Relaxed structures from a DFT study of an O vacancy holding one H in amorphous In-Zn oxide (In:Zn = 1:3)

They can include metastable forms and reference structures, such as a clean host or a free molecule. Learned potentials proposed many of the starting structures, and made any amorphous part.

A periodic cell (HIn18O80Zn54, charge +1), relaxed in r2SCAN:
153
Lattice="12.3602 0 0 0 12.3602 0 0 0 12.3602" pbc="T T T"
O 11.092 10.015 0.084
O 4.948 6.955 0.354
O 1.089 7.831 0.388
Zn 3.556 1.51 0.474
O 2.866 4.835 0.745
O 11.476 3.224 0.939
In 1.174 3.584 0.929
O 6.793 4.317 0.873
O 3.842 11.861 0.869
O 6.526 0.843 0.971
O 1.549 1.4 0.984
Zn 8.78 3.993 1.041
Zn 0.329 9.521 0.978
Zn 11.498 6.934 1.065
Zn 4.035 8.58 1.319
Zn 2.034 6.469 1.382
O 10.253 12.217 1.409
Zn 8.362 0.337 1.506
O 9.743 5.606 1.512
O 8.805 8.634 1.473
Zn 5.913 5.881 1.748
Zn 6.284 2.635 1.775
Zn 10.154 10.11 1.84
Zn 10.836 1.645 1.901
Zn 2.145 12.035 1.87
O 4.389 2.222 1.968
O 8.891 2.275 1.964
O 0.305 5.548 2.002
Zn 3.676 3.92 2.412
O 1.276 10.424 2.366
In 5.392 12.008 2.359
Zn 11.039 4.492 2.459
O 11.62 8.324 2.476
In 7.081 9.215 2.472
O 5.063 9.779 2.525
Zn 8.886 6.874 2.583
O 7.463 11.324 2.618
O 2.918 7.629 2.687
O 6.956 7.099 2.872
O 1.85 3.6 2.982
Zn 1.235 8.516 3.118
O 4.8 5.162 3.301
O 11.846 1.687 3.599
O 2.404 0.266 3.716
Zn 1.423 1.908 3.732
O 6.579 2.342 3.8
Zn 1.212 5.239 3.827
O 10.117 10.548 3.759
In 8.582 2.594 4.043
O 10.077 3.949 4.059
Zn 11.043 12.294 4.134
Zn 3.946 6.66 4.235
Zn 1.528 10.916 4.409
O 9.456 7.094 4.475
In 10.834 8.707 4.468
Zn 8.303 11.217 4.454
O 5.187 12.082 4.493
O 9.307 0.727 4.606
Zn 5.655 3.943 4.608
O 7.207 9.361 4.608
O 0.514 8.976 4.886
In 5.116 9.881 4.916
Zn 3.608 0.918 5.067
Zn 11.655 3.015 5.107
O 12.161 4.914 5.106
O 2.243 6.212 5.15
In 7.217 7.252 5.113
O 7.111 5.111 5.154
Zn 10.307 5.52 5.202
O 2.994 9.823 5.207
O 5.107 7.698 5.437
O 0.117 11.878 5.433
In 6.366 1.109 5.735
O 1.666 2.567 5.721
O 4.609 2.58 5.663
Zn 2.028 8.06 5.709
O 7.585 11.716 6.242
O 7.936 2.481 6.428
Zn 9.482 1.15 6.535
O 10.23 9.239 6.463
Zn 0.618 5.615 6.655
Zn 11.65 10.578 6.656
O 2.884 0.14 6.76
In 0.853 0.979 6.78
O 11.298 2.204 6.871
In 3.144 3.616 6.883
In 7.94 4.776 6.981
O 9.982 5.072 7.102
O 5.045 9.985 7.131
O 7.98 7.039 7.173
Zn 8.92 10.499 7.193
O 12.091 7.158 7.293
In 2.98 10.417 7.284
O 4.229 5.365 7.388
Zn 10.145 7.391 7.358
Zn 4.829 7.955 7.397
O 10.289 11.926 7.37
O 2.734 8.103 7.618
O 0.887 10.321 7.719
O 5.897 0.774 7.862
Zn 6.375 11.195 7.887
O 1.575 4.709 8.032
Zn 10.647 3.58 8.178
Zn 0.764 8.382 8.216
Zn 4.002 0.621 8.325
Zn 2.83 6.263 8.422
Zn 7.257 2.179 8.466
O 3.438 2.482 8.654
O 7.03 4.211 8.714
O 7.763 10.005 8.659
Zn 5.443 5.378 8.838
O 0.666 0.829 8.903
O 9.326 2.039 8.902
In 10.859 0.579 9.073
In 7.688 7.87 9.144
O 5.566 7.386 9.167
O 9.865 7.836 9.257
O 3.074 11.317 9.292
In 0.958 11.112 9.692
O 11.28 4.578 9.814
Zn 2.002 2.02 9.891
Zn 0.932 4.806 9.902
O 11.167 11.034 9.984
O 0.76 8.966 10.085
Zn 4.728 2.669 10.173
Zn 10.063 6.02 10.265
O 2.385 6.223 10.348
O 6.67 2.217 10.461
Zn 7.608 10.61 10.546
O 5.833 11.45 10.462
O 5.053 4.547 10.607
In 11.06 8.955 10.604
O 8.119 6.215 10.713
Zn 8.796 1.724 10.821
O 3.585 1.243 10.966
In 7.163 4.357 11.007
O 11.101 1.275 11.115
O 1.026 3.2 11.106
Zn 2.125 8.032 11.127
Zn 5.417 8.103 11.134
O 7.286 8.784 11.163
In 3.946 11.215 11.204
Zn 11.067 3.325 11.343
O 8.525 12.197 11.28
Zn 6.472 0.566 11.462
O 9.059 3.487 11.521
H 1.203 11.816 11.47
Zn 3.842 5.616 11.635
O 3.743 9.136 11.685
O 10.582 7.242 11.757
Zn 10.412 11.778 11.834
Zn 0.469 0.999 11.859
Zn 8.621 7.645 12.119

A periodic cell (HIn18O80Zn54, charge +1), relaxed in HSE06:
153
Lattice="12.3602 0 0 0 12.3602 0 0 0 12.3602" pbc="T T T"
O 11.075 10.024 0.074
O 4.947 6.951 0.35
O 1.082 7.85 0.388
Zn 3.549 1.497 0.48
O 2.832 4.842 0.731
O 11.484 3.227 0.934
In 1.171 3.575 0.93
O 6.796 4.318 0.864
O 3.848 11.854 0.879
O 6.522 0.829 0.997
O 1.546 1.403 0.982
Zn 8.773 3.998 1.032
Zn 0.319 9.542 0.967
Zn 11.491 6.951 1.069
Zn 4.032 8.569 1.315
Zn 2.005 6.473 1.378
O 10.248 12.22 1.414
Zn 8.362 0.336 1.528
O 9.734 5.611 1.517
O 8.784 8.627 1.477
Zn 6.283 2.631 1.78
Zn 5.919 5.88 1.753
Zn 10.144 10.098 1.842
Zn 10.832 1.65 1.901
O 4.39 2.27 1.935
Zn 2.15 12.044 1.88
O 8.891 2.281 1.968
O 0.292 5.564 2.013
Zn 3.659 3.944 2.397
O 1.266 10.437 2.362
In 5.407 11.967 2.353
Zn 11.033 4.499 2.45
O 11.601 8.353 2.468
In 7.083 9.196 2.495
O 5.076 9.763 2.521
Zn 8.896 6.879 2.605
O 7.465 11.299 2.617
O 2.904 7.629 2.677
O 6.963 7.091 2.89
O 1.837 3.608 2.973
Zn 1.228 8.539 3.105
O 4.797 5.16 3.305
O 11.844 1.691 3.599
O 2.404 0.28 3.721
Zn 1.42 1.922 3.743
O 6.595 2.353 3.811
Zn 1.196 5.235 3.835
O 10.116 10.548 3.766
In 8.591 2.583 4.038
O 10.06 3.951 4.053
Zn 11.045 12.296 4.143
Zn 3.936 6.659 4.231
Zn 1.531 10.928 4.409
Zn 8.304 11.214 4.448
O 9.475 7.106 4.49
In 10.838 8.719 4.467
O 5.199 12.075 4.48
O 9.314 0.738 4.612
Zn 5.664 3.947 4.613
O 7.187 9.35 4.617
O 0.508 8.98 4.876
In 5.105 9.874 4.914
Zn 3.614 0.906 5.076
Zn 11.622 3.01 5.103
O 12.152 4.896 5.112
O 2.228 6.229 5.141
In 7.208 7.254 5.125
O 7.1 5.13 5.188
Zn 10.3 5.511 5.209
O 2.994 9.829 5.211
O 5.103 7.701 5.435
O 0.123 11.89 5.441
In 6.37 1.113 5.73
O 1.703 2.553 5.736
O 4.623 2.57 5.67
Zn 2.017 8.07 5.711
O 7.598 11.723 6.229
O 7.927 2.474 6.433
Zn 9.481 1.15 6.546
O 10.243 9.251 6.457
Zn 0.621 5.612 6.651
Zn 11.661 10.589 6.661
O 2.88 0.129 6.767
In 0.858 0.987 6.777
O 11.311 2.2 6.869
In 3.162 3.595 6.898
In 7.939 4.789 6.993
O 9.968 5.058 7.103
O 5.028 9.989 7.116
O 7.983 7.046 7.179
Zn 8.936 10.504 7.207
O 12.097 7.154 7.299
In 2.976 10.419 7.283
O 4.227 5.337 7.401
Zn 10.155 7.422 7.367
Zn 4.82 7.967 7.397
O 10.298 11.929 7.382
O 2.734 8.097 7.619
O 0.896 10.313 7.721
O 5.902 0.758 7.848
Zn 6.388 11.182 7.832
O 1.579 4.695 8.027
Zn 10.64 3.574 8.179
Zn 0.774 8.379 8.223
Zn 4.012 0.606 8.322
Zn 2.827 6.247 8.416
Zn 7.253 2.179 8.452
O 7.753 10.001 8.647
O 3.459 2.468 8.655
O 7.033 4.209 8.709
Zn 5.452 5.382 8.843
O 0.668 0.821 8.892
O 9.345 2.022 8.889
In 10.873 0.571 9.078
In 7.692 7.87 9.144
O 5.576 7.387 9.156
O 9.864 7.857 9.266
O 3.072 11.301 9.3
In 0.961 11.108 9.684
O 11.281 4.577 9.822
Zn 2.023 2.006 9.88
Zn 0.934 4.789 9.897
O 11.184 11.033 9.98
O 0.751 8.971 10.086
Zn 4.741 2.664 10.181
Zn 10.068 6.031 10.267
O 2.386 6.222 10.346
O 6.683 2.212 10.457
Zn 7.585 10.611 10.53
O 5.82 11.447 10.514
O 5.067 4.542 10.611
In 11.064 8.964 10.607
O 8.119 6.205 10.697
Zn 8.794 1.725 10.797
O 3.597 1.236 10.967
In 7.168 4.355 11.002
O 11.098 1.269 11.109
O 1.036 3.174 11.104
Zn 2.118 8.032 11.125
Zn 5.42 8.106 11.131
O 7.292 8.775 11.144
In 3.937 11.213 11.212
Zn 11.056 3.318 11.341
O 8.518 12.198 11.268
Zn 6.485 0.568 11.48
O 9.052 3.484 11.516
H 1.229 11.82 11.453
Zn 3.842 5.603 11.634
O 3.744 9.139 11.681
Zn 0.478 1.024 11.84
O 10.58 7.259 11.753
Zn 10.396 11.787 11.837
Zn 8.623 7.648 12.111

A periodic cell (HIn18O80Zn54, net moment 1 μB), relaxed in r2SCAN:
153
Lattice="12.3602 0 0 0 12.3602 0 0 0 12.3602" pbc="T T T"
O 11.316 9.957 0.115
O 4.845 7.115 0.378
O 1.037 7.727 0.441
Zn 3.512 1.478 0.495
Zn 0.853 9.74 0.52
O 2.92 4.828 0.766
O 3.865 11.816 0.827
O 6.504 0.839 0.856
O 11.47 3.248 0.937
In 1.175 3.621 0.945
O 6.74 4.325 0.88
Zn 11.551 7.002 1.05
O 1.564 1.445 1.055
Zn 8.742 3.995 1.065
Zn 8.379 0.224 1.269
Zn 2.07 6.444 1.427
O 9.677 5.606 1.534
O 8.87 8.661 1.482
O 10.335 12.169 1.488
Zn 4.199 8.415 1.73
Zn 10.835 1.634 1.837
Zn 6.32 2.588 1.752
Zn 5.962 5.879 1.792
O 8.862 2.215 1.884
Zn 10.466 9.941 1.903
Zn 2.182 12.016 1.864
O 4.421 2.126 2.019
O 0.313 5.518 2.003
O 1.208 10.44 2.285
In 5.399 12.092 2.345
Zn 3.723 3.849 2.413
Zn 11.014 4.526 2.458
In 7.182 9.305 2.483
Zn 8.972 6.956 2.634
O 11.485 8.201 2.611
O 5.126 9.818 2.61
O 7.471 11.41 2.617
O 6.966 7.163 2.843
O 2.828 7.6 2.81
Zn 1.054 8.568 2.947
O 1.896 3.595 2.99
O 4.796 5.162 3.293
O 11.823 1.69 3.567
O 2.384 0.247 3.714
Zn 1.399 1.893 3.69
O 6.604 2.341 3.798
Zn 1.226 5.222 3.822
O 10.157 10.492 3.799
In 8.622 2.483 3.962
O 10.019 3.936 4.039
Zn 11.061 12.258 4.06
Zn 3.96 6.575 4.35
Zn 1.51 10.915 4.416
Zn 8.355 11.236 4.457
O 5.188 12.131 4.487
Zn 5.676 3.926 4.599
O 9.428 7.099 4.56
In 10.884 8.678 4.649
O 7.243 9.385 4.619
O 9.353 0.698 4.681
O 0.585 9.075 4.819
O 12.138 4.866 5.042
In 5.175 9.954 4.957
Zn 3.593 0.941 5.052
Zn 11.625 2.985 5.079
In 7.211 7.281 5.111
O 7.049 5.157 5.17
Zn 10.297 5.49 5.212
O 2.226 6.181 5.197
O 3.051 9.876 5.204
O 0.101 11.925 5.448
O 5.104 7.724 5.45
Zn 2.106 8.108 5.564
O 1.669 2.571 5.696
O 4.608 2.606 5.655
In 6.363 1.113 5.763
O 7.523 11.694 6.236
O 7.921 2.486 6.472
Zn 9.516 1.217 6.592
Zn 0.579 5.639 6.582
O 10.201 9.344 6.559
O 2.896 0.178 6.746
Zn 11.599 10.728 6.734
In 0.864 1.008 6.804
O 11.916 7.229 6.819
O 11.299 2.244 6.874
In 3.113 3.643 6.856
In 7.916 4.766 6.961
O 9.949 5.05 7.12
O 7.944 7.067 7.185
O 5.048 10.009 7.163
Zn 8.862 10.588 7.233
Zn 10.022 7.401 7.322
In 2.966 10.46 7.278
O 4.188 5.387 7.408
Zn 4.784 8.007 7.406
O 10.247 11.994 7.479
O 2.674 8.115 7.553
O 0.881 10.354 7.726
O 5.893 0.801 7.888
Zn 0.574 8.388 7.891
O 1.5 4.759 7.988
Zn 6.334 11.222 8.004
Zn 10.601 3.562 8.211
Zn 4.002 0.633 8.348
Zn 2.753 6.307 8.38
Zn 7.274 2.196 8.481
O 3.402 2.512 8.629
O 7 4.256 8.709
Zn 5.459 5.482 8.808
O 7.77 10.081 8.754
O 0.688 0.812 8.9
O 9.322 2.026 8.97
In 10.915 0.593 9.18
O 5.563 7.466 9.184
O 9.82 7.791 9.238
In 7.682 7.941 9.156
O 3.142 11.376 9.269
O 11.255 4.555 9.848
O 0.434 8.629 9.777
In 1.048 10.919 9.788
Zn 2.065 1.879 9.923
Zn 0.92 4.686 9.872
Zn 4.689 2.899 10.067
O 11.253 11.035 10.056
Zn 10.039 6.019 10.275
O 2.342 6.156 10.322
O 6.652 2.264 10.438
O 5.809 11.45 10.452
O 5.07 4.707 10.609
In 10.938 8.965 10.608
Zn 7.608 10.704 10.677
O 8.086 6.237 10.75
Zn 8.668 1.643 10.892
O 3.82 1.409 10.998
In 7.158 4.373 10.998
Zn 1.728 7.866 10.983
O 1.103 3.144 11.12
O 11.066 1.31 11.191
Zn 5.524 8.119 11.178
O 7.353 8.824 11.21
In 3.98 10.843 11.21
H 1.243 12.164 11.31
Zn 5.917 0.747 11.396
Zn 10.96 3.325 11.372
O 2.167 9.825 11.403
O 8.988 3.45 11.548
O 8.632 12.144 11.475
Zn 3.784 5.683 11.631
O 10.553 7.227 11.769
Zn 0.489 1.134 11.859
Zn 10.564 11.736 11.93
Zn 8.626 7.613 12.18

A periodic cell (HIn18O80Zn54, net moment 1 μB), relaxed in HSE06:
153
Lattice="12.3602 0 0 0 12.3602 0 0 0 12.3602" pbc="T T T"
O 11.28 9.963 0.105
O 4.855 7.107 0.378
O 1.039 7.753 0.44
Zn 3.501 1.475 0.524
Zn 0.815 9.756 0.526
O 2.894 4.839 0.756
O 6.498 0.835 0.891
O 11.479 3.249 0.926
In 1.171 3.622 0.943
O 6.74 4.323 0.875
O 3.865 11.814 0.862
Zn 11.551 7.017 1.046
O 1.551 1.443 1.07
Zn 8.73 3.997 1.053
Zn 8.376 0.221 1.273
Zn 2.05 6.451 1.422
O 9.667 5.607 1.532
O 8.844 8.647 1.487
O 10.329 12.177 1.484
Zn 4.184 8.415 1.71
Zn 10.831 1.641 1.839
Zn 6.311 2.589 1.768
Zn 5.964 5.872 1.802
O 8.864 2.223 1.887
Zn 10.434 9.938 1.897
Zn 2.183 12.02 1.889
O 4.417 2.169 2.018
O 0.305 5.529 1.998
O 1.196 10.448 2.289
In 5.417 12.052 2.343
Zn 3.702 3.877 2.406
Zn 11.007 4.532 2.443
In 7.177 9.278 2.506
Zn 8.971 6.949 2.647
O 11.473 8.216 2.605
O 5.134 9.797 2.61
O 7.472 11.375 2.606
O 2.819 7.604 2.799
O 6.971 7.149 2.866
Zn 1.046 8.58 2.949
O 1.877 3.605 2.978
O 4.797 5.155 3.305
O 11.818 1.696 3.569
O 2.378 0.259 3.728
Zn 1.394 1.905 3.692
O 6.624 2.35 3.818
Zn 1.208 5.22 3.826
O 10.149 10.498 3.799
In 8.632 2.48 3.95
O 10.005 3.945 4.03
Zn 11.055 12.265 4.07
Zn 3.954 6.572 4.349
Zn 1.507 10.918 4.42
Zn 8.35 11.237 4.444
O 5.206 12.12 4.475
Zn 5.683 3.926 4.615
O 9.438 7.107 4.57
In 10.873 8.693 4.631
O 7.221 9.374 4.628
O 9.351 0.712 4.681
O 0.565 9.069 4.821
In 5.155 9.935 4.939
O 12.129 4.857 5.044
Zn 3.607 0.931 5.055
Zn 11.593 2.987 5.073
In 7.208 7.28 5.127
O 7.039 5.17 5.206
Zn 10.292 5.487 5.221
O 2.215 6.195 5.183
O 3.042 9.873 5.202
O 5.103 7.72 5.449
O 0.101 11.93 5.449
Zn 2.088 8.109 5.571
O 1.702 2.568 5.709
O 4.624 2.591 5.674
In 6.374 1.117 5.756
O 7.552 11.705 6.225
O 7.913 2.478 6.488
O 10.22 9.344 6.545
Zn 9.514 1.208 6.6
Zn 0.59 5.622 6.577
O 2.891 0.166 6.739
Zn 11.616 10.726 6.735
In 0.866 1.017 6.782
O 11.299 2.241 6.861
In 3.13 3.607 6.889
O 11.928 7.205 6.862
In 7.915 4.768 6.974
O 9.935 5.032 7.118
O 5.034 10.012 7.132
O 7.954 7.074 7.191
Zn 8.889 10.585 7.248
Zn 10.034 7.425 7.329
In 2.964 10.461 7.268
O 4.187 5.345 7.426
Zn 4.779 8.019 7.403
O 10.263 11.988 7.489
O 2.68 8.102 7.553
O 0.895 10.339 7.724
O 5.902 0.776 7.87
Zn 0.593 8.375 7.909
Zn 6.36 11.204 7.917
O 1.51 4.743 7.99
Zn 10.601 3.555 8.207
Zn 4.015 0.615 8.328
Zn 2.759 6.287 8.38
Zn 7.27 2.191 8.473
O 3.408 2.479 8.651
O 7.002 4.253 8.708
O 7.758 10.08 8.74
Zn 5.468 5.484 8.814
O 0.678 0.81 8.855
O 9.344 2.006 8.966
In 10.935 0.588 9.177
O 5.577 7.465 9.168
O 9.818 7.818 9.247
In 7.686 7.941 9.154
O 3.147 11.365 9.256
O 0.438 8.636 9.786
In 1.056 10.933 9.766
Zn 2.078 1.819 9.944
O 11.258 4.552 9.851
Zn 0.93 4.673 9.872
Zn 4.692 2.887 10.085
O 11.288 11.042 10.06
Zn 10.046 6.03 10.271
O 2.349 6.175 10.326
O 6.662 2.255 10.432
O 5.783 11.436 10.536
O 5.081 4.696 10.612
In 10.955 8.97 10.606
O 8.092 6.22 10.736
Zn 7.577 10.7 10.667
Zn 8.666 1.636 10.871
O 3.854 1.401 11.034
In 7.162 4.367 10.99
Zn 1.732 7.891 10.989
O 1.128 3.137 11.121
O 11.068 1.301 11.185
Zn 5.524 8.13 11.175
O 7.363 8.807 11.188
In 3.943 10.877 11.227
H 1.38 12.335 11.172
Zn 5.916 0.755 11.423
Zn 10.945 3.318 11.366
O 2.116 9.903 11.406
O 8.979 3.443 11.542
O 8.617 12.14 11.467
Zn 3.79 5.675 11.628
O 10.556 7.241 11.761
Zn 0.487 1.165 11.863
Zn 10.539 11.742 11.925
Zn 8.631 7.61 12.169

A periodic cell (HIn18O80Zn54, charge -1), relaxed in r2SCAN:
153
Lattice="12.3602 0 0 0 12.3602 0 0 0 12.3602" pbc="T T T"
O 11.265 9.926 0.103
O 4.925 7.037 0.441
O 1.075 7.742 0.434
Zn 3.492 1.451 0.504
Zn 0.821 9.754 0.467
O 6.494 0.806 0.811
O 2.944 4.828 0.769
O 3.858 11.787 0.77
In 1.18 3.652 0.943
O 6.744 4.287 0.894
O 11.474 3.236 0.952
Zn 11.575 7.014 1.041
O 1.558 1.457 1.109
Zn 8.738 3.976 1.084
Zn 8.379 0.214 1.258
Zn 2.106 6.455 1.414
O 8.874 8.647 1.504
O 10.341 12.163 1.496
O 9.669 5.586 1.551
Zn 6.325 2.544 1.749
Zn 4.23 8.418 1.679
Zn 5.978 5.861 1.797
Zn 10.828 1.627 1.86
O 8.852 2.195 1.904
Zn 10.473 9.904 1.922
Zn 2.221 11.973 1.86
O 4.421 2.092 2.031
O 0.328 5.522 1.986
O 1.18 10.44 2.227
In 5.396 12.054 2.308
Zn 3.747 3.834 2.4
Zn 11.022 4.532 2.461
In 7.181 9.282 2.494
Zn 8.993 6.952 2.648
O 11.504 8.178 2.63
O 5.135 9.813 2.61
O 7.479 11.395 2.6
O 2.858 7.618 2.793
O 6.982 7.141 2.867
Zn 1.076 8.584 2.911
O 1.913 3.606 2.987
O 4.802 5.144 3.308
O 11.842 1.671 3.577
Zn 1.412 1.885 3.623
O 2.364 0.221 3.717
O 6.605 2.329 3.803
Zn 1.244 5.23 3.814
O 10.195 10.469 3.811
In 8.619 2.488 3.986
O 10.031 3.933 4.046
Zn 11.089 12.235 4.071
Zn 3.983 6.589 4.329
Zn 8.393 11.238 4.425
Zn 1.515 10.922 4.455
O 5.169 12.134 4.46
Zn 5.675 3.909 4.612
O 9.442 7.101 4.571
O 7.255 9.372 4.623
O 9.397 0.707 4.667
In 10.938 8.654 4.703
O 0.639 9.107 4.788
O 12.156 4.868 5.029
In 5.222 9.99 5
Zn 3.581 0.933 5.053
Zn 11.64 2.988 5.068
In 7.218 7.27 5.115
O 7.051 5.141 5.178
Zn 10.314 5.496 5.222
O 2.239 6.2 5.179
O 3.086 9.9 5.225
O 5.11 7.736 5.456
Zn 2.154 8.126 5.536
O 0.085 11.899 5.51
O 1.67 2.582 5.675
O 4.594 2.593 5.661
In 6.36 1.084 5.764
O 7.523 11.699 6.149
O 7.932 2.475 6.461
Zn 9.517 1.204 6.582
Zn 0.562 5.702 6.564
O 11.852 7.3 6.649
O 10.158 9.388 6.57
O 2.863 0.17 6.751
In 0.847 1.041 6.787
In 3.092 3.664 6.842
Zn 11.567 10.734 6.824
O 11.291 2.248 6.864
In 7.933 4.77 6.967
O 9.966 5.045 7.124
O 7.939 7.062 7.189
O 5.057 10.031 7.2
Zn 8.76 10.608 7.217
Zn 9.992 7.458 7.333
In 2.961 10.442 7.303
O 4.185 5.371 7.414
Zn 4.808 8.019 7.407
O 2.674 8.117 7.537
O 10.196 11.995 7.525
O 0.861 10.302 7.82
O 5.885 0.809 7.877
Zn 0.568 8.342 7.871
O 1.469 4.818 7.974
Zn 10.603 3.558 8.219
Zn 3.985 0.663 8.338
Zn 6.191 11.223 8.286
Zn 2.775 6.319 8.397
Zn 7.268 2.193 8.476
O 3.375 2.532 8.62
O 6.999 4.244 8.698
Zn 5.48 5.504 8.8
O 7.741 10.078 8.771
O 0.665 0.871 8.886
O 9.316 2.041 8.994
In 10.873 0.59 9.213
O 5.558 7.463 9.157
O 9.772 7.819 9.244
In 7.647 7.939 9.193
O 3.216 11.384 9.266
O 0.243 7.969 9.685
In 1.113 11.186 9.755
O 11.245 4.554 9.855
Zn 0.897 4.787 9.881
Zn 2.067 1.959 9.973
Zn 4.699 2.958 10.028
O 11.347 11.016 10.051
O 2.416 6.137 10.34
Zn 10.066 6.052 10.263
O 6.652 2.257 10.438
O 5.817 11.488 10.36
O 5.11 4.732 10.604
In 11.022 8.93 10.57
O 8.106 6.222 10.747
Zn 7.594 10.696 10.716
Zn 8.602 1.627 10.91
Zn 1.686 7.852 10.926
O 3.829 1.542 11.021
In 7.176 4.37 11.005
O 1.069 3.206 11.132
H 1.459 0.071 11.23
O 11.084 1.288 11.214
O 7.341 8.816 11.241
O 1.911 9.858 11.21
In 4.032 10.517 11.199
Zn 5.425 8.278 11.264
Zn 5.786 0.747 11.365
Zn 10.953 3.319 11.377
O 8.665 12.125 11.463
O 8.988 3.419 11.572
Zn 3.847 5.709 11.655
O 10.543 7.23 11.79
Zn 0.485 1.174 11.911
Zn 10.571 11.71 11.943
Zn 8.632 7.626 12.176

A periodic cell (HIn18O80Zn54, charge -1), relaxed in HSE06:
153
Lattice="12.3602 0 0 0 12.3602 0 0 0 12.3602" pbc="T T T"
O 11.238 9.932 0.095
O 4.924 7.034 0.445
O 1.073 7.765 0.435
Zn 3.501 1.444 0.528
Zn 0.791 9.77 0.469
O 6.486 0.795 0.832
O 2.923 4.837 0.763
O 3.867 11.781 0.8
O 11.484 3.235 0.939
In 1.179 3.65 0.943
O 6.742 4.287 0.887
Zn 11.576 7.026 1.037
O 1.559 1.451 1.102
Zn 8.724 3.984 1.073
Zn 8.376 0.211 1.26
Zn 2.087 6.46 1.41
O 8.849 8.635 1.511
O 10.337 12.174 1.492
O 9.663 5.587 1.552
Zn 4.212 8.424 1.67
Zn 6.321 2.541 1.759
Zn 5.975 5.857 1.807
Zn 10.819 1.637 1.862
O 8.847 2.206 1.905
Zn 10.447 9.896 1.916
Zn 2.223 11.981 1.877
O 4.423 2.127 2.034
O 0.324 5.526 1.979
O 1.177 10.448 2.227
In 5.412 12.017 2.307
Zn 3.731 3.856 2.393
Zn 11.018 4.534 2.447
In 7.178 9.259 2.523
O 11.492 8.188 2.627
O 5.147 9.795 2.61
O 7.481 11.366 2.59
Zn 8.992 6.946 2.663
O 2.848 7.62 2.785
O 6.987 7.128 2.891
Zn 1.067 8.598 2.91
O 1.9 3.609 2.975
O 4.803 5.136 3.322
O 11.841 1.683 3.573
Zn 1.409 1.896 3.64
O 2.362 0.233 3.727
O 6.62 2.332 3.822
Zn 1.23 5.223 3.817
O 10.191 10.474 3.806
In 8.623 2.489 3.976
O 10.015 3.94 4.038
Zn 11.09 12.243 4.07
Zn 3.978 6.585 4.329
Zn 8.396 11.251 4.407
Zn 1.515 10.925 4.459
O 5.185 12.119 4.451
Zn 5.681 3.903 4.628
O 9.451 7.11 4.583
O 7.235 9.361 4.637
O 9.407 0.729 4.657
In 10.928 8.67 4.689
O 0.622 9.106 4.787
O 12.148 4.855 5.028
In 5.21 9.98 4.998
Zn 3.596 0.92 5.056
Zn 11.601 2.987 5.064
In 7.213 7.268 5.131
O 7.04 5.152 5.213
Zn 10.312 5.496 5.23
O 2.227 6.213 5.166
O 3.083 9.897 5.227
O 5.108 7.734 5.457
Zn 2.136 8.13 5.541
O 0.086 11.907 5.505
O 1.698 2.576 5.693
O 4.609 2.575 5.682
In 6.37 1.076 5.766
O 7.56 11.721 6.128
O 7.922 2.466 6.477
Zn 9.509 1.189 6.581
Zn 0.571 5.69 6.553
O 10.167 9.394 6.552
O 2.854 0.157 6.744
O 11.86 7.286 6.675
In 0.845 1.044 6.772
Zn 11.572 10.74 6.82
O 11.293 2.239 6.854
In 3.106 3.63 6.874
In 7.934 4.772 6.977
O 9.953 5.02 7.119
O 7.949 7.065 7.193
O 5.043 10.04 7.187
Zn 8.762 10.611 7.22
Zn 9.996 7.489 7.331
In 2.955 10.442 7.295
O 4.179 5.335 7.43
Zn 4.801 8.035 7.407
O 2.673 8.11 7.537
O 10.201 11.988 7.533
O 0.869 10.299 7.812
O 5.889 0.785 7.867
Zn 0.572 8.339 7.883
O 1.474 4.808 7.974
Zn 10.602 3.547 8.216
Zn 3.987 0.651 8.313
Zn 6.171 11.205 8.307
Zn 2.775 6.305 8.396
Zn 7.268 2.191 8.465
O 3.377 2.505 8.643
O 7.002 4.244 8.695
Zn 5.487 5.507 8.801
O 7.733 10.072 8.764
O 0.653 0.852 8.851
O 9.338 2.024 8.992
O 5.574 7.463 9.138
In 10.889 0.582 9.205
O 9.774 7.839 9.249
In 7.654 7.937 9.191
O 3.215 11.37 9.255
O 0.252 8.02 9.703
In 1.115 11.188 9.733
O 11.25 4.552 9.857
Zn 0.911 4.767 9.879
Zn 2.092 1.9 10.006
Zn 4.711 2.949 10.039
O 11.364 11.022 10.054
Zn 10.074 6.063 10.259
O 2.419 6.157 10.343
O 6.666 2.251 10.427
O 5.806 11.477 10.374
O 5.121 4.726 10.604
In 11.022 8.941 10.572
O 8.11 6.21 10.733
Zn 7.583 10.69 10.712
Zn 8.609 1.626 10.889
Zn 1.691 7.877 10.936
In 7.181 4.367 10.995
H 1.531 0.197 11.127
O 3.874 1.54 11.052
O 1.095 3.201 11.136
O 11.087 1.28 11.202
O 7.349 8.804 11.227
O 1.895 9.919 11.225
In 4.02 10.519 11.205
Zn 5.434 8.278 11.272
Zn 5.797 0.746 11.372
Zn 10.94 3.315 11.37
O 8.652 12.124 11.462
O 8.98 3.419 11.567
Zn 3.849 5.696 11.651
O 10.542 7.243 11.784
Zn 0.485 1.209 11.903
Zn 10.554 11.72 11.941
Zn 8.634 7.62 12.17
